Relaxed structures: P63/mmc Nd(0001) on P63/mmc La(0001)

1 cell of Nd(0001) on 1 of La(0001), with [1-210] along [11-20]; the film is strained by +1.6% and +1.6% in the plane and −2.1% along its normal. The learned potential PET-MAD placed the film on the substrate, for up to three pairs of terminations. DFT then relaxed up to 6 Å on each side of the interface, with the rest of the substrate held and the rest of the film rigid, and the same atoms of each slab alone.

The slab of P63/mmc La(0001) alone (La4), relaxed in r2SCAN+rVV10:
4
Lattice="3.7503 0 0 -1.8751 3.2478 0 0 0 22.4" pbc="T T F"
La 0.004 2.159 6.894
La -1.863 3.236 9.663
La 1.861 1.087 12.745
La -1.845 3.22 15.563
